Relaxed structures: R-3c AlF3(01-12) on P42/mnm ZnSb2O6(101)

2 cells of AlF3(01-12) on 1 of ZnSb2O6(101), with [2-1-10] along [010]; the film is strained by +4.1% and −2.7% in the plane and −0.4% along its normal. The learned potential PET-MAD placed the film on the substrate, for up to three pairs of terminations. DFT then relaxed up to 6 Å on each side of the interface, with the rest of the substrate held and the rest of the film rigid, and the same atoms of each slab alone.

The strained slab of R-3c AlF3(01-12) alone (24 Al and 72 F atoms), relaxed in r2SCAN+rVV10:
96
Lattice="4.6675 0 0 0 10.4047 0 0 0 34.56" pbc="T T F"
F 0.758 3.268 6.939
F 0.758 8.467 6.94
F 2.72 2.144 8.24
F 2.424 4.815 8.204
F 2.719 7.348 8.245
F 2.426 10.013 8.206
Al 1.332 3.334 8.498
Al 1.33 8.535 8.499
Al 3.624 0.744 8.815
Al 3.623 5.947 8.816
F 0.345 1.816 9.004
F 0.038 4.564 9.01
F 0.348 7.013 9.006
F 0.033 9.761 9.009
F 1.801 3.412 10.323
F 1.809 8.603 10.321
F 3.055 0.803 10.455
F 3.053 6.004 10.456
F 4.589 2.392 11.742
F 0.347 5 11.732
F 4.595 7.592 11.74
F 0.348 10.199 11.734
Al 3.639 0.894 12.145
Al 1.311 3.496 12.069
Al 3.639 6.098 12.145
Al 1.315 8.695 12.069
F 2.261 2.005 12.486
F 2.69 4.588 12.474
F 2.257 7.201 12.49
F 2.689 9.788 12.478
F 4.161 0.99 13.834
F 0.823 3.591 13.833
F 4.161 6.192 13.834
F 0.823 8.793 13.833
F 2.262 0.017 15.193
F 2.728 2.618 15.194
F 2.262 5.219 15.193
F 2.728 7.821 15.194
Al 3.659 1.098 15.555
Al 1.327 3.698 15.555
Al 3.659 6.3 15.555
Al 1.327 8.9 15.555
F 0.394 2.176 15.912
F 4.594 4.78 15.913
F 0.394 7.378 15.912
F 4.594 9.982 15.913
F 3.156 1.196 17.278
F 1.827 3.797 17.279
F 3.156 6.398 17.278
F 1.827 8.999 17.279
F 0.394 0.223 18.639
F 4.596 2.824 18.639
F 0.394 5.425 18.639
F 4.596 8.026 18.639
Al 3.661 1.302 19
Al 1.325 3.905 19
Al 3.661 6.505 19
Al 1.325 9.107 19
F 2.26 2.385 19.358
F 2.727 4.983 19.357
F 2.26 7.587 19.358
F 2.727 10.185 19.357
F 4.161 1.402 20.724
F 0.823 4.003 20.723
F 4.161 6.604 20.724
F 0.823 9.205 20.723
F 2.262 0.428 22.084
F 2.728 3.03 22.084
F 2.262 5.631 22.084
F 2.728 8.232 22.084
Al 1.325 4.113 22.416
Al 1.325 9.315 22.416
Al 3.652 1.514 22.49
Al 3.652 6.716 22.49
F 0.39 2.604 22.825
F 4.605 5.201 22.827
F 0.39 7.806 22.825
F 4.605 10.403 22.827
F 1.911 4.216 24.104
F 1.911 9.418 24.104
F 3.159 1.61 24.242
F 3.159 6.812 24.242
F 0.269 0.473 25.576
F 4.604 3.216 25.557
F 0.269 5.675 25.576
F 4.604 8.418 25.557
Al 1.339 4.276 25.744
Al 1.339 9.479 25.744
Al 3.629 1.691 26.077
Al 3.629 6.893 26.077
F 2.226 2.864 26.319
F 2.226 8.066 26.319
F 2.545 0.2 26.368
F 2.545 5.402 26.368
F 4.206 1.787 27.64
F 4.206 6.99 27.64
